Relaxed surfaces of BaSb4Ta2Hf6S24 (P-31m)

Miller indices refer to the conventional cell with roughly a = 12.9 Å, c = 7.3 Å. A slab's termination, or an adsorbate's site, needn't be the most stable one. Unless it was free, the lattice is the bulk crystal's, which may come from another functional.

A (0001) slab (4 Ba, 24 Hf, 96 S, 16 Sb and 8 Ta atoms), relaxed in r2SCAN:
148
Lattice="12.9263 0 0 0 22.389 0 0 0 30.7251" pbc="T T F"
Ba 0.086 0 8.289
S 10.486 0 9.949
S 1.242 2.179 9.995
S 1.242 20.21 9.995
S 4.114 0 10.128
S 7.492 2.067 10.142
S 7.492 20.322 10.142
S 10.87 3.647 10.172
S 4.469 3.76 10.234
S 7.654 9.191 10.243
S 7.654 13.198 10.243
S 4.469 18.629 10.234
S 10.87 18.742 10.172
S 7.438 5.542 10.272
S 1.004 5.776 10.298
S 4.365 7.591 10.324
S 10.941 7.554 10.341
S 4.133 11.194 10.277
S 4.365 14.797 10.324
S 10.941 14.835 10.341
S 1.004 16.613 10.298
S 7.438 16.847 10.272
S 1.052 9.23 10.418
S 10.726 11.194 10.366
S 1.052 13.159 10.418
Sb 6.481 0 11.529
Hf 3.289 1.949 11.524
Hf 9.6 1.891 11.455
Sb 6.485 11.194 11.481
Hf 3.289 20.44 11.524
Hf 9.6 20.498 11.455
Hf 0.053 3.827 11.558
Hf 0.053 18.562 11.558
Sb 12.923 0 11.65
Ta 6.482 3.775 11.716
Sb 3.237 5.63 11.701
Sb 9.709 5.652 11.678
Hf 6.495 7.439 11.696
Hf 9.728 9.307 11.734
Hf 9.728 13.082 11.734
Hf 6.495 14.95 11.696
Sb 9.709 16.737 11.678
Sb 3.237 16.759 11.701
Ta 6.482 18.614 11.716
Hf 3.225 9.346 11.781
Sb 0.027 11.194 11.838
Hf 3.225 13.043 11.781
Ta 0.012 7.501 11.868
Ta 0.012 14.888 11.868
S 8.739 0 12.922
S 2.177 0 12.967
S 11.823 1.861 12.962
S 5.369 1.966 12.982
S 2.07 3.548 13.043
S 8.531 3.586 13.02
S 2.07 18.841 13.043
S 8.531 18.803 13.02
S 5.369 20.423 12.982
S 11.823 20.528 12.962
S 5.569 5.496 13.125
S 11.995 5.593 13.103
S 11.995 16.796 13.103
S 5.569 16.893 13.125
S 2.043 7.535 13.197
S 8.581 7.532 13.162
S 11.824 9.128 13.239
S 5.363 9.189 13.17
S 8.758 11.194 13.169
S 5.363 13.2 13.17
S 11.824 13.261 13.239
S 2.043 14.854 13.197
S 8.581 14.857 13.162
S 2.352 11.194 13.27
Ba 6.439 11.194 15.321
Ba 0.025 0 15.404
S 4.112 0 17.455
S 7.565 2.066 17.487
S 4.42 3.66 17.528
S 4.42 18.729 17.528
S 7.565 20.323 17.487
S 10.631 0 17.556
S 1.1 2.005 17.555
S 10.809 3.662 17.563
S 7.395 5.602 17.622
S 0.894 5.699 17.6
S 0.894 16.69 17.6
S 7.395 16.787 17.622
S 10.809 18.727 17.563
S 1.1 20.384 17.555
S 4.393 7.647 17.682
S 10.859 7.609 17.705
S 1.094 9.228 17.743
S 1.094 13.161 17.743
S 4.393 14.742 17.682
S 10.859 14.78 17.705
S 7.566 9.333 17.763
S 4.287 11.194 17.758
S 10.651 11.194 17.803
S 7.566 13.056 17.763
Sb 6.436 0 18.887
Hf 3.239 1.848 18.944
Ta 6.451 3.693 18.857
Ta 6.451 18.696 18.857
Hf 3.239 20.541 18.944
Hf 9.661 1.887 18.991
Hf 12.895 3.755 19.029
Sb 9.68 5.543 19.047
Sb 3.226 5.564 19.024
Ta 12.907 7.419 19.009
Ta 12.907 14.97 19.009
Sb 3.226 16.825 19.024
Sb 9.68 16.846 19.047
Hf 12.895 18.634 19.029
Hf 9.661 20.502 18.991
Sb 6.466 11.194 19.075
Sb 12.904 0 19.244
Hf 6.41 7.367 19.167
Hf 3.174 9.245 19.201
Sb 12.908 11.194 19.196
Hf 3.174 13.143 19.201
Hf 6.41 15.022 19.167
Hf 9.789 9.304 19.27
Hf 9.789 13.085 19.27
S 5.411 1.964 20.307
S 5.411 20.425 20.307
S 2.33 0 20.448
S 8.664 0 20.359
S 2.098 3.603 20.402
S 8.448 3.64 20.384
S 5.46 5.418 20.428
S 5.46 16.971 20.428
S 8.448 18.749 20.384
S 2.098 18.786 20.402
S 11.736 2.004 20.483
S 11.951 5.652 20.453
S 1.995 7.434 20.492
S 1.995 14.955 20.492
S 11.951 16.737 20.453
S 11.736 20.385 20.483
S 8.519 7.548 20.553
S 11.897 9.127 20.583
S 2.349 11.194 20.597
S 11.897 13.262 20.583
S 8.519 14.841 20.553
S 5.222 9.016 20.73
S 5.222 13.373 20.73
S 8.903 11.194 20.776
Ba 6.377 11.194 22.436

A (2-1-11) slab (3 Ba, 18 Hf, 72 S, 12 Sb and 6 Ta atoms), relaxed in r2SCAN with the first 37 atoms held:
111
Lattice="14.9258 0 0 -1.8662 14.8086 0 0 0 28.4697" pbc="T T F"
S 10.6 3.438 12.786
S 2.085 10.946 12.786
S 13.178 1.061 12.875
S 7.72 5.754 12.896
S 4.744 8.379 12.896
S -0.595 13.207 12.875
Sb 0.932 1.057 12.991
Ta 13.06 3.525 12.991
Hf 10.305 5.955 12.991
Sb 7.462 8.462 12.991
Hf 4.62 10.969 12.991
Ta 1.865 13.398 12.991
S 3.613 1.054 13.107
S 0.594 3.716 13.107
S 10.181 8.544 13.086
S 7.204 11.169 13.086
S 12.839 5.977 13.196
S 4.325 13.486 13.196
S 4.943 5.605 15.212
S 11.452 12.985 15.183
S 10.54 0.491 15.366
Hf 13.06 0.749 15.395
S 7.581 3.057 15.421
Sb 10.261 3.173 15.433
S 12.941 3.288 15.446
S 2.085 7.904 15.421
S -0.831 10.519 15.366
Sb 1.865 10.577 15.433
Ba 9.328 10.577 15.433
Hf -0.89 13.051 15.395
S 1.644 13.251 15.446
Hf 7.462 5.597 15.472
S 9.982 5.855 15.501
Hf 4.62 8.103 15.472
S 4.561 10.635 15.501
S 0.653 0.741 15.655
S 7.204 8.169 15.684
Sb 3.754 4.256 8.032
S 13.605 7.163 7.983
S 5.406 14.394 7.983
S 4.387 1.429 8.152
S 6.332 4.351 8.171
S 0.87 4.531 8.152
S 3.525 6.826 8.171
S 11.027 9.13 8.176
S 7.68 12.082 8.176
Sb 10.527 11.937 8.373
S 13.113 11.761 8.497
S 10.029 14.481 8.497
Hf 6.788 1.971 8.724
Hf 1.107 6.981 8.724
S 9.3 2.006 8.8
S 0.827 9.478 8.8
Ta 13.408 9.486 8.867
Ta 7.736 14.489 8.867
S 7.812 8.858 10.24
S 1.248 1.415 10.304
Ba 5.655 6.412 10.408
Hf 3.75 1.355 10.525
S 13.258 3.671 10.537
Hf 0.875 3.89 10.525
S 10.387 6.332 10.475
Hf 10.348 8.861 10.512
S 4.984 11.097 10.475
Hf 7.498 11.375 10.512
S 1.985 13.613 10.537
S 3.518 3.989 10.552
Sb 13.071 6.327 10.578
Sb 4.643 13.76 10.578
S 10.086 11.437 10.791
S 6.284 1.676 11.048
S 0.877 6.445 11.048
S 12.908 9.076 11.086
S 7.391 13.941 11.086
S 5.009 2.574 17.441
S 1.927 5.291 17.441
S 11.472 9.893 17.618
S 8.381 12.619 17.618
Sb 4.646 5.268 17.8
S 7.639 0.321 17.889
Hf 10.18 0.403 17.936
S -0.637 7.62 17.889
Hf -0.873 10.15 17.936
Sb 11.216 12.719 17.856
S 12.827 0.553 17.976
Ta 7.455 2.876 17.958
S 7.326 5.329 17.984
Ta 1.922 7.756 17.958
S 4.371 7.935 17.984
S -1.056 12.795 17.976
S 9.896 2.9 18.111
S 1.64 10.181 18.111
S 1.973 2.237 19.608
Hf 4.479 2.295 19.798
Hf 1.717 4.731 19.798
Hf 11.122 9.766 20.02
Hf 8.299 12.256 20.02
Ba 0.029 0.033 20.209
S 6.96 2.813 20.232
S 1.921 7.257 20.232
S 8.693 9.857 20.279
Sb 13.877 7.281 20.41
S 13.588 10.203 20.353
Sb 5.489 14.679 20.41
S 8.424 14.758 20.353
S 4.81 0.002 20.486
S -0.599 4.772 20.486
S 11.418 7.391 20.494
S 5.906 12.253 20.494
S 10.898 12.358 20.53
S 4.09 4.638 20.61

A (10-10) slab (1 Ba, 6 Hf, 24 S, 4 Sb and 2 Ta atoms), relaxed in r2SCAN with the first 19 atoms held:
37
Lattice="7.4626 0 0 0 12.9263 0 0 0 27.1522" pbc="T T F"
S 1.414 1.071 11.564
S 5.994 5.317 11.592
S 1.468 7.609 11.592
S 6.049 11.855 11.564
Hf 0 3.181 11.681
Hf 0 9.746 11.681
Sb 0 0 13.576
S 6.038 2.29 13.576
S 1.468 4.172 13.576
Sb 0 6.463 13.576
Ba 3.731 6.463 13.576
S 5.994 8.755 13.576
S 1.425 10.636 13.576
Hf 0 3.181 15.471
Hf 0 9.746 15.471
S 1.414 1.071 15.589
S 5.994 5.317 15.561
S 1.468 7.609 15.561
S 6.049 11.855 15.589
S 7.1 12.606 7.821
S 1.183 7.384 7.91
Sb 0.048 9.55 8.214
S 1.383 4.353 9.945
Hf 0.221 6.411 9.909
S 6.009 8.526 9.943
S 1.437 10.744 9.926
Ta 7.261 0.177 9.968
S 5.977 2.066 10.007
S 5.977 2.066 17.145
Ta 7.261 0.177 17.184
S 1.383 4.353 17.207
Hf 0.221 6.411 17.244
S 6.009 8.526 17.209
S 1.437 10.744 17.226
Sb 0.048 9.55 18.938
S 1.183 7.384 19.242
S 7.1 12.606 19.332

A (0001) slab (2 Ba, 12 Hf, 48 S, 8 Sb and 4 Ta atoms), relaxed in r2SCAN with the first 25 atoms held:
74
Lattice="12.9263 0 0 -6.4631 11.1945 0 0 0 28.4621" pbc="T T F"
Ba 0 0 13.1
S 4.173 0 15.406
S 10.635 0 15.363
S 1.146 1.985 15.363
S 7.534 2.013 15.417
S -2.087 3.614 15.406
S 4.439 3.664 15.417
S 7.416 5.518 15.417
S 0.953 5.676 15.417
S -2.024 7.531 15.417
S 4.377 7.58 15.406
S -5.317 9.21 15.363
S 1.071 9.182 15.417
Sb 0 0 16.831
Sb 6.463 0 16.831
Hf 3.282 1.895 16.831
Hf 9.644 1.895 16.831
Ta 6.463 3.731 16.831
Hf 0 3.79 16.831
Sb -3.232 5.597 16.831
Sb 3.232 5.597 16.831
Hf 6.463 7.404 16.831
Ta 0 7.463 16.831
Hf -3.181 9.299 16.831
Hf 3.181 9.299 16.831
S 10.661 0 8.315
S 1.132 1.962 8.315
S -5.331 9.233 8.315
S 4.208 0 8.363
S 7.538 1.991 8.368
S -2.104 3.644 8.363
S 4.418 3.671 8.368
S 7.433 5.532 8.368
S 0.97 5.662 8.368
S -2.045 7.523 8.368
S 4.359 7.55 8.363
S 1.074 9.204 8.368
Sb 0 0 9.488
Ta 6.463 3.731 9.695
Ta 0 7.463 9.695
Sb 6.411 0 9.813
Hf 3.266 1.885 9.798
Hf 9.661 1.886 9.798
Hf 0 3.771 9.798
Sb -3.206 5.552 9.813
Sb 3.257 5.642 9.813
Hf 6.463 7.423 9.798
Hf -3.197 9.309 9.798
Hf 3.197 9.309 9.798
S 8.76 0 11.232
S 5.407 2.03 11.191
S 2.083 3.608 11.232
S 8.465 3.667 11.191
S 5.518 5.497 11.191
S -0.945 5.697 11.191
S 2.002 7.527 11.191
S -4.38 7.587 11.232
S -1.056 9.164 11.191
S 2.423 0 11.265
S -1.211 2.098 11.265
S 5.252 9.096 11.265
S 8.775 0 18.28
S 5.385 2.012 18.256
S 2.076 3.595 18.28
S 8.492 3.658 18.256
S 5.513 5.525 18.256
S -0.95 5.669 18.256
S 2.029 7.537 18.256
S -4.387 7.599 18.28
S -1.078 9.183 18.256
S 2.339 0 18.367
S -1.169 2.025 18.367
S 5.294 9.169 18.367
Ba 0 0 20.234

A (11-20) slab (2 Ba, 12 Hf, 48 S, 8 Sb and 4 Ta atoms), relaxed in r2SCAN with the first 25 atoms held:
74
Lattice="7.4626 0 0 0 22.389 0 0 0 27.848" pbc="T T F"
Sb 0 0 12.339
Ta 0 3.731 12.339
Hf 0 7.404 12.339
Sb 0 11.194 12.339
Ba 3.731 11.194 12.339
Hf 0 14.985 12.339
Ta 0 18.657 12.339
S 6.049 5.518 13.292
S 6.049 16.871 13.292
S 6.049 2.013 13.41
S 6.049 20.376 13.41
S 5.994 9.21 13.485
S 5.994 13.179 13.485
S 1.414 3.664 14.363
S 1.425 7.58 14.426
S 1.425 14.809 14.426
S 1.414 18.725 14.363
S 1.425 0 14.629
S 1.468 11.194 14.631
Hf 0 1.895 15.52
Hf 0 20.494 15.52
Sb 0 5.597 15.571
Hf 0 9.299 15.621
Hf 0 13.09 15.621
Sb 0 16.792 15.571
S 1.276 7.501 7.917
S 1.276 14.888 7.917
S 1.381 3.645 7.968
S 1.381 18.744 7.968
S 1.353 11.194 8.1
S 1.949 0 8.418
Sb 0.165 5.557 8.965
Sb 0.165 16.832 8.965
Hf 0.349 9.291 9.268
Hf 0.349 13.098 9.268
Hf 0.645 1.808 9.379
Hf 0.645 20.581 9.379
S 6.367 0 9.934
S 6.132 11.194 10.075
S 6.117 7.773 10.325
S 6.117 14.616 10.325
S 6.262 3.379 10.386
S 6.262 19.01 10.386
S 1.375 5.537 11.268
S 1.646 9.158 11.333
S 1.646 13.231 11.333
S 1.375 16.852 11.268
S 1.691 2.02 11.564
S 1.691 20.369 11.564
S 5.672 3.648 16.333
S 5.672 18.741 16.333
S 5.642 7.56 16.407
S 5.642 14.829 16.407
S 5.989 0 16.562
S 5.972 11.194 16.582
S 1.026 2.27 17.802
S 0.997 8.909 17.844
S 0.997 13.48 17.844
S 1.026 20.119 17.802
Ba 3.196 0 17.913
S 0.828 5.661 18.251
S 0.828 16.728 18.251
Hf 6.565 3.817 18.527
Ta 6.572 7.439 18.512
Ta 6.572 14.95 18.512
Hf 6.565 18.572 18.527
Sb 7.026 11.194 18.851
Sb 6.841 0 18.974
S 5.307 5.696 19.526
S 5.307 16.693 19.526
S 5.364 1.877 19.645
S 5.364 20.512 19.645
S 5.706 9.174 19.79
S 5.706 13.215 19.79

A (10-12) slab (3 Ba, 18 Hf, 72 S, 12 Sb and 6 Ta atoms), relaxed in r2SCAN with the first 50 atoms held:
111
Lattice="12.9263 0 0 0 23.5999 0 0 0 28.5366" pbc="T T F"
S 10.902 11.417 12.022
S 4.377 11.46 11.996
Ba 0 3.54 12.205
Sb 0 15.34 12.205
Sb 6.463 15.34 12.205
S 8.55 19.219 12.414
S 2.024 19.262 12.388
S 0.953 9.657 12.609
S 7.416 9.508 12.659
Hf 3.181 13.542 12.804
Hf 9.746 13.542 12.804
S 11.855 17.696 12.91
S 5.317 17.687 12.971
S 4.439 7.748 13.245
S 10.84 7.698 13.25
Hf 6.463 11.744 13.404
Ta 0 11.8 13.385
S 2.29 15.79 13.557
S 8.755 15.804 13.598
S 1.146 6.138 13.725
S 7.534 6.182 13.767
Sb 3.232 10.03 13.975
Sb 9.695 10.03 13.975
S 5.317 13.921 14.226
S 11.855 13.877 14.183
S 4.173 4.269 14.393
S 10.635 4.255 14.352
Hf 0 8.315 14.547
Ta 6.463 8.26 14.565
S 2.024 12.311 14.705
S 8.55 12.362 14.7
S 1.146 2.373 14.98
S 7.534 2.363 15.04
Hf 3.282 6.517 15.146
Hf 9.644 6.517 15.146
S 5.51 10.402 15.341
S 11.973 10.551 15.291
S 10.84 0.84 15.536
S 4.439 0.797 15.562
Sb 0 4.72 15.745
Sb 6.463 4.72 15.745
Ba 6.463 16.519 15.745
S 8.487 8.642 15.928
S 2.087 8.599 15.954
S 7.416 22.637 16.149
S 0.953 22.487 16.199
Hf 3.282 2.922 16.344
Hf 9.644 2.922 16.344
S 5.392 7.076 16.45
S 11.781 7.066 16.51
S 1.273 0.18 8.462
S 10.686 22.354 8.615
Ba 6.495 14.276 8.926
S 4.548 22.795 8.913
S 7.47 1.116 9.077
S 7.386 20.224 9.08
S 0.812 20.3 9.172
S 10.89 18.339 9.694
S 4.327 18.413 9.726
Hf 9.537 0.338 9.988
Hf 12.848 22.607 10.035
Hf 2.92 0.818 10.173
S 7.602 16.748 10.179
S 1.068 16.823 10.242
Sb 9.487 20.518 10.396
S 2.405 3.044 10.525
Ta 6.169 23.237 10.513
Sb 3.22 20.81 10.65
S 4.164 14.861 10.762
S 10.617 14.877 10.848
Hf 6.442 19.008 10.95
S 11.557 1.083 11.016
Ta 12.872 19.072 10.991
S 7.628 12.939 11.399
S 1.089 12.975 11.499
Hf 9.81 17.148 11.635
Hf 3.143 17.162 11.561
S 5.07 1.11 11.736
S 8.38 22.713 11.665
S 1.821 22.914 11.761
S 11.901 20.97 11.911
S 5.453 21.192 11.902
S 11.022 20.73 16.636
Ta 6.435 1.234 16.882
Hf 12.923 1.247 16.949
S 4.384 20.635 16.851
S 2.293 5.146 17.082
S 8.736 5.154 17.092
S 1.052 18.987 17.424
S 7.507 19.03 17.412
Sb 3.273 22.976 17.506
Sb 9.638 23.048 17.451
S 5.417 3.248 17.74
S 11.77 3.287 17.746
Ta 0.046 21.423 18.07
Hf 6.421 21.353 18.096
S 2.111 1.7 18.233
S 8.482 1.663 18.246
S 4.494 17.212 18.163
S 10.36 17.292 18.418
Hf 9.917 19.574 18.446
Hf 3.13 19.36 18.828
S 5.477 23.541 18.841
S 11.972 23.371 18.903
Sb 0.013 17.921 19.435
Sb 6.365 18.059 19.441
S 2.03 21.63 19.418
S 8.545 21.45 19.472
S 11.831 20.081 20.013
S 5.297 20.123 20.163
S 2.164 18.359 20.753
